Relaxed structures from a DFT study of an O vacancy near the interface of amorphous HfO2 on amorphous InGaZnO4

They can include metastable forms and reference structures, such as a clean host or a free molecule. Learned potentials proposed many of the starting structures, and made any amorphous part.

A periodic cell (Ga40Hf80In40O319Zn40), relaxed in HSE06:
519
Lattice="11 11 0 -11 11 0 0 0 26.3517" pbc="T T T"
O -4.958 8.434 0.115
O -3.126 12.084 0.064
O 7.827 12.109 0.133
In -9.3 9.344 0.233
In 1.711 9.327 0.219
O 4.378 5.716 0.44
O 4.351 16.754 0.443
O 5.148 10.993 0.547
O -5.825 11.099 0.48
O 3.39 8.241 0.631
Ga 0.889 4.328 0.703
O -7.589 8.305 0.669
Ga 0.826 15.354 0.699
In -1.443 2.136 0.911
O -0.58 5.636 0.913
Zn 5.223 12.955 0.895
In -1.45 13.14 0.898
O -0.657 16.632 0.896
Zn -5.8 13.034 0.993
O 0.167 8.009 1.12
O 0.173 18.989 1.116
O -3.334 9.79 1.514
O 7.682 9.773 1.528
O -3.794 5.459 1.629
Zn -4.016 7.547 1.601
Zn 6.923 7.765 1.702
O -3.831 16.508 1.711
In -6.181 9.578 1.81
In -1.297 9.572 1.843
O -10.278 10.317 1.854
O 0.782 10.298 1.874
In -9.12 12.052 1.922
O 1.813 16.396 1.945
In -1.293 20.527 1.881
O 0.721 2.837 1.983
O 1.866 5.368 1.958
Zn -3.747 11.607 2.044
In 1.913 12.037 1.981
O 0.757 13.841 1.984
Zn 7.219 11.561 2.082
O 3.63 13.191 2.143
Ga -1.998 5.523 2.233
In 3.645 6.662 2.167
In 4.286 9.865 2.185
O -7.365 13.174 2.215
In 3.613 17.639 2.201
Ga -2.041 16.561 2.267
Ga 0.628 6.734 2.408
O -2.218 7.467 2.358
O -4.428 13.431 2.383
O -2.241 18.497 2.378
Ga 0.621 17.782 2.457
O -1.82 3.675 2.625
O 6.354 13.383 2.55
O -1.793 14.687 2.644
O -1.734 11.865 2.657
O 9.172 11.938 2.723
Zn 6.155 15.298 2.746
O -5.655 7.761 2.785
O 5.263 7.91 2.797
O -7.811 10.458 2.826
Zn 2.89 14.833 2.825
Zn -4.851 15.256 2.785
Zn 2.971 3.829 2.886
O 1.929 7.817 3.12
O 1.961 18.836 3.111
O -5.145 10.851 3.386
O 4.486 15.877 3.432
O 4.516 4.951 3.46
O 5.83 10.924 3.486
O -0.536 5.911 3.63
Ga 1.373 9.52 3.644
Ga -9.391 9.628 3.578
O -0.551 16.945 3.639
Zn -6.761 11.942 3.709
Zn 4.757 12.581 3.663
In 0.099 3.84 3.787
Zn -2.911 13.489 3.82
In 0.075 14.874 3.771
O -0.617 9.307 3.931
Zn 8.149 13.463 3.881
O -0.684 20.309 3.943
O -9.794 11.612 4.107
O 1.291 11.56 4.075
O -3.343 5.97 4.529
In -1.881 7.582 4.524
O 1.968 15.034 4.54
O -3.336 16.993 4.54
O 1.999 4.017 4.568
In -0.794 11.446 4.607
In 10.18 11.375 4.619
In -1.904 18.628 4.553
In -5.213 7.174 4.747
In 5.769 7.167 4.691
Ga -4.154 10.373 4.832
Ga 6.811 10.38 4.913
O 3.677 17.798 4.938
O 3.663 6.852 4.965
O -3.703 8.641 4.957
O 7.246 8.644 5
O -4.207 14.249 5.092
O -0.793 2.649 5.2
O -2.818 11.659 5.228
O -0.743 13.624 5.185
O 6.851 14.199 5.16
O 8.189 11.616 5.309
O -8.931 9.425 5.423
O 2.095 9.452 5.412
O -7.253 12.687 5.41
O 3.82 12.915 5.359
In 3.619 4.858 5.548
In 3.636 15.774 5.523
Ga -3.729 4.804 5.902
Ga -3.75 15.82 5.895
In 2.116 11.651 6.035
Ga -7.999 7.998 6.104
Ga 3.009 8.04 6.146
In -8.975 11.606 6.091
Zn -5.564 13.146 6.082
Zn 5.441 13.185 6.241
O -5.359 5.598 6.296
O -5.015 11.068 6.318
O -5.37 16.626 6.293
O 5.97 11.102 6.401
O -1.079 7.505 6.459
O -0.008 10.757 6.471
O -1.087 18.506 6.481
O -0.026 21.737 6.513
O -6.244 8.456 6.693
O 4.74 8.485 6.761
Zn 0.383 8.807 6.786
Zn 0.395 19.788 6.776
Ga -0.357 3.052 6.949
Ga -0.33 14.044 6.935
Ga -3.255 11.962 7.078
Ga 7.762 11.971 7.132
O 0.075 4.769 7.426
O -2.668 4.904 7.419
O 1.812 7.447 7.388
O 0.073 15.762 7.422
O -2.678 15.895 7.405
O 1.825 18.424 7.373
Ga -6.12 10.125 7.456
Ga 4.885 10.135 7.53
O 1.01 1.922 7.595
O 3.288 4.517 7.564
Ga -1.236 6.095 7.59
O 1.052 12.925 7.561
O 3.302 15.504 7.559
Ga -1.242 17.084 7.591
Zn -5.452 6.948 7.72
Zn 5.563 6.967 7.721
O -7.859 10.693 7.696
O 3.149 10.748 7.691
O -4.517 13.216 7.721
O -1.783 13.165 7.748
O -1.788 2.171 7.789
O 6.503 13.221 7.812
Zn 1.743 5.623 8.094
O -2.532 10.583 8.061
O 8.465 10.595 8.132
Zn 1.755 16.607 8.075
In -0.596 11.385 8.409
In 10.412 11.379 8.449
O -3.826 7.292 8.69
O 7.184 7.29 8.704
O 0.591 9.538 8.827
O 0.6 20.519 8.846
In -3.19 14.446 8.923
In -3.175 3.471 8.964
O -5.251 10.396 9.024
O 5.748 10.404 9.1
Zn 2.036 2.269 9.156
Ga 2.369 10.009 9.24
Zn 2.044 13.261 9.15
Ga 4.206 4.538 9.251
O 4.513 6.436 9.257
O -0.751 6.676 9.329
In -3.446 9.199 9.264
In 7.567 9.188 9.303
Ga -8.621 9.993 9.253
Ga 4.205 15.536 9.257
O 4.506 17.434 9.258
O -0.757 17.656 9.334
Zn -5.488 12.378 9.446
Zn 5.528 12.397 9.507
O -7.058 13.689 9.543
O 3.945 13.69 9.556
O -7.372 8.899 10.017
O 3.626 8.911 9.989
O -4.89 15.478 9.994
O 6.112 15.488 10.01
O 2.398 5.404 10.103
Ga -0.104 8.335 10.067
O 2.396 16.394 10.102
Ga -0.1 19.312 10.073
O -8.846 11.472 10.266
O 2.155 11.473 10.269
O -3.814 12.953 10.289
O 7.2 12.975 10.342
O -0.887 0.9 10.406
O -0.896 11.899 10.372
In -4.677 6.602 10.547
Ga 3.155 7.142 10.534
Ga 3.152 18.13 10.545
O -1.956 3.968 10.616
In 6.322 6.592 10.55
O -1.73 9.019 10.593
O -1.995 14.955 10.612
O -1.718 20 10.618
Ga -1.37 5.701 10.791
Ga -1.388 16.682 10.787
O 1.363 2.76 10.938
O 1.359 13.756 10.932
O 1.389 7.905 11.064
O -4.52 8.773 11.082
O 6.476 8.762 11.107
Ga -6.09 9.832 11.11
Ga 4.913 9.845 11.097
O 1.388 18.883 11.078
O -5.974 11.66 11.283
O 5.026 11.675 11.329
In -2.646 11.686 11.371
In 8.364 11.687 11.401
Zn 0.648 11.617 11.548
Ga 1.703 4.415 11.625
O -2.829 6.436 11.609
Zn -10.333 11.605 11.564
In -7.614 12.851 11.56
In 3.373 12.854 11.575
Ga 1.693 15.41 11.625
O -2.835 17.426 11.618
Zn -4.215 14.364 11.692
Zn 6.772 14.353 11.733
O 0.009 5.231 11.905
O -6.462 6.731 11.867
O 4.537 6.733 11.864
O -0.009 16.209 11.905
O 3.48 3.92 12.153
O 3.469 14.923 12.163
In -1.119 3.255 12.484
In -2.421 8.451 12.533
In -1.138 14.253 12.488
O 0.289 9.954 12.556
In -2.42 19.441 12.552
O 0.302 20.949 12.574
O -6.757 9.42 12.795
O 4.224 9.414 12.775
Ga 4.456 5.229 12.886
O -3.062 13.178 12.894
O 7.951 13.178 12.924
Ga 4.45 16.229 12.893
Ga 1.048 8.329 12.952
O -2.91 10.512 13.002
O 8.098 10.504 13.022
Ga 1.047 19.318 12.961
O -4.823 15.532 13.147
O -0.221 1.564 13.185
O -0.227 12.565 13.18
O 6.171 15.533 13.158
O -0.617 7.493 13.347
O -8.361 12.024 13.305
O 2.629 12.026 13.319
O 2.006 6.706 13.446
O -0.617 18.483 13.361
Zn -5.469 8.278 13.516
Zn 5.522 8.272 13.488
O 2.003 17.696 13.456
O 1.148 3.916 13.585
O 1.143 14.911 13.594
Zn -3.251 5.803 13.716
Zn -3.255 16.8 13.724
O -3.767 7.641 13.831
O 7.222 7.636 13.84
Zn -0.718 10.725 13.948
O -1.612 4.623 13.986
Zn 10.283 10.725 13.955
O -1.62 15.617 13.997
Hf 0.226 5.738 14.125
Zn -7.74 10.329 14.144
Zn 3.266 10.328 14.138
Hf 0.223 16.728 14.135
Hf 1.433 2.123 14.459
Hf 1.423 13.12 14.472
Hf -3.576 11.974 14.624
Hf 7.431 11.982 14.643
O 4.256 5.527 14.711
O 1.842 8.861 14.736
O 4.253 16.524 14.72
O 1.845 19.855 14.744
O -5.342 13.261 15.068
O 5.657 13.269 15.092
Hf 2.985 7.151 15.263
O -6.287 8.211 15.338
O 4.712 8.22 15.323
Hf 2.984 18.144 15.273
O -2.034 10.892 15.379
O 8.975 10.903 15.392
Hf -5.338 15.24 15.396
Hf 5.662 15.246 15.413
O -10.326 11.322 15.509
O 0.66 11.319 15.511
O -3.658 5.197 15.665
O -4.908 10.831 15.716
O 6.09 10.838 15.727
O -2.567 13.359 15.721
O 8.445 13.369 15.728
O -3.662 16.196 15.68
O 1.643 5.677 15.818
O -8.12 13.627 15.833
O 1.642 16.67 15.829
O 0.109 2.8 15.928
O -0.799 6.021 15.908
O 2.869 13.618 15.85
O 0.091 13.789 15.941
O -0.801 17.011 15.918
O -7.654 10.747 16.049
O 3.341 10.746 16.047
Hf -1.82 4.284 16.195
Hf -1.817 15.271 16.202
Hf -6.478 12.267 16.517
Hf 4.521 12.262 16.53
Hf -0.984 1.17 16.576
Hf -1.004 12.155 16.576
Hf -9.694 9.736 16.711
Hf 1.313 9.741 16.714
Hf -5.157 9.043 16.785
Hf 5.844 9.039 16.776
O -3.487 8.044 16.941
O 7.516 8.042 16.934
O 2.403 7.866 17.132
O -0.193 8.263 17.132
O 2.399 18.856 17.139
O -0.195 19.257 17.136
O -5.623 15.275 17.327
O 5.388 15.298 17.348
Hf 0.594 6.413 17.439
Hf 0.594 17.408 17.449
Hf 1.758 3.352 17.468
Hf 1.758 14.349 17.487
O -0.126 4.339 17.651
O -0.122 15.337 17.659
O -0.517 10.605 17.813
O 10.482 10.603 17.804
O -5.906 7.411 17.919
O 5.098 7.412 17.91
O -2.697 4.628 17.961
O -5.158 12.464 18.032
O 5.844 12.479 18.045
O -2.693 15.611 17.967
Hf -1.957 8.751 18.139
Hf -1.96 19.75 18.138
Hf -4.262 6.112 18.175
O -7.535 13.281 18.246
Hf -4.252 17.105 18.15
O -1.672 1.974 18.297
O -8.745 10.254 18.345
O 2.258 10.27 18.349
O -1.666 12.967 18.307
O 3.468 13.284 18.263
O 2.093 5.149 18.541
O -5.903 9.919 18.52
O 5.095 9.928 18.506
O 1.028 1.968 18.628
O -3.043 10.396 18.554
O 7.952 10.392 18.551
O 2.097 16.146 18.557
O 1.032 12.988 18.676
Hf -7.461 8.499 19.013
Hf 3.544 8.504 19.011
Hf -5.79 14.207 19.141
O -2.879 7.192 19.214
Hf 5.206 14.216 19.163
O -2.872 18.175 19.199
Hf -1.181 3.768 19.301
O -0.419 6.142 19.316
Hf -1.172 14.757 19.309
O -0.417 17.131 19.328
Hf -1.324 11.396 19.649
Hf 9.672 11.402 19.634
O -5.168 5.291 19.716
O 1.666 7.773 19.683
Hf -4.693 11.25 19.743
Hf 6.307 11.255 19.739
Hf -8.451 11.838 19.666
Hf 2.558 11.841 19.69
O -5.163 16.279 19.687
O 1.658 18.77 19.687
O -1.014 8.986 19.964
O -1.025 19.993 19.967
O -4.174 13.488 20.161
O 6.827 13.514 20.176
Hf 1.368 5.767 20.362
O -6.457 12.266 20.356
O 4.553 12.274 20.376
Hf 1.369 16.768 20.376
O -2.365 4.769 20.546
O -8.016 9.917 20.61
O 2.998 9.92 20.613
O -10.477 11.169 20.605
O 0.532 11.17 20.616
O -2.361 15.75 20.552
O -1.287 2.184 20.737
O 0.412 4.033 20.714
O -6.754 7.588 20.659
O 4.258 7.59 20.651
O 0.418 15.031 20.727
O -1.293 13.18 20.763
O -6.841 14.824 20.773
O 4.172 14.825 20.812
Hf -1.746 6.68 20.918
O -2.899 11.164 20.915
O 8.098 11.186 20.902
Hf -1.754 17.66 20.92
Hf 0.803 9.119 21.036
Hf 0.798 20.124 21.029
O -5.019 9.919 21.436
O 5.984 9.924 21.422
O -8.743 12.995 21.361
O 2.278 12.995 21.397
Hf 4.66 5.708 21.577
Hf 4.654 16.722 21.605
Hf -3.496 3.561 21.741
O 0.16 7.028 21.74
Hf -3.504 14.535 21.735
O 0.15 18.032 21.746
O -3.101 18.824 21.837
Hf 0.374 2.228 21.866
O -3.084 7.832 21.87
Hf 0.386 13.231 21.872
O 2.54 5.922 21.966
O 2.529 16.927 21.993
Hf -6.823 9.226 22.248
Hf 4.192 9.215 22.247
O -4.504 5.222 22.296
Hf -6.899 13.325 22.302
Hf 4.122 13.325 22.341
O -4.498 16.214 22.264
Hf -3.106 9.786 22.393
Hf 7.911 9.775 22.358
O 2.087 8.674 22.595
O -0.932 9.561 22.564
O 2.068 19.686 22.601
O -0.947 20.569 22.576
O -6.962 11.219 22.833
O -2.057 5.648 22.862
O 4.042 11.215 22.857
O -4.87 13.419 22.865
O 6.162 13.424 22.903
O -2.069 16.661 22.868
O -5.929 7.398 23.088
O 5.108 7.392 23.072
O -2.281 2.899 23.216
O 4.136 4.27 23.192
O 4.137 15.285 23.228
O -2.345 13.908 23.267
Hf 1.546 6.948 23.442
Hf 1.517 17.967 23.449
O 0.575 0.821 23.456
O 0.399 3.394 23.516
O 0.599 11.82 23.46
O 0.365 14.383 23.527
Hf -3.8 17.755 23.537
Hf -3.761 6.739 23.558
O -2.504 11.091 24.022
O 8.485 11.16 24.016
O -3.771 8.766 24.112
O 7.262 8.811 24.059
O -7.801 13.085 24.25
Hf -1.301 4.412 24.314
O 3.247 13.103 24.312
Hf -1.342 15.416 24.328
Hf -0.618 10.421 24.364
Hf 10.361 10.428 24.378
O 3.958 9.248 24.494
O -7.051 9.283 24.506
O 0.096 6.019 24.588
O -4.891 11.313 24.578
Hf 7.338 12.973 24.563
Hf -3.772 13.052 24.612
O 0.069 17.03 24.595
O 2.966 6.319 24.67
O 6.089 11.341 24.651
O 2.943 17.361 24.701
O -5.157 16.798 24.849
O -5.127 5.877 24.887
O 0.606 8.63 24.879
Hf 4.096 11.208 24.883
Hf -6.888 11.257 24.861
O 0.597 19.645 24.895
Hf 1.192 2.068 24.994
Hf 1.187 13.059 25.011
Hf 4.026 4.372 25.16
Hf 3.973 15.382 25.189
O -2.511 6.367 25.261
Hf -6.433 7.448 25.319
O -2.549 17.376 25.255
Hf 4.573 7.435 25.362
O -2.768 3.609 25.551
O -2.818 14.662 25.594
O -5.497 13.979 25.674
Hf -0.841 7.284 25.84
Hf -3.726 10.039 25.767
Hf 7.217 9.988 25.802
O 5.548 14.131 25.765
O -0.232 0.814 25.925
O -0.273 3.355 25.933
O -1.703 9.247 25.883
O -0.222 11.802 25.927
O -0.303 14.343 25.933
Hf -0.87 18.289 25.851
O -1.726 20.25 25.873
O 2.27 3.68 25.997
O 2.216 14.717 25.987
O -8.635 11.394 26.126
O 2.349 11.377 26.1
Zn -4.127 4.843 26.177
Zn -4.012 16.071 26.218
O 6.16 8.299 26.328
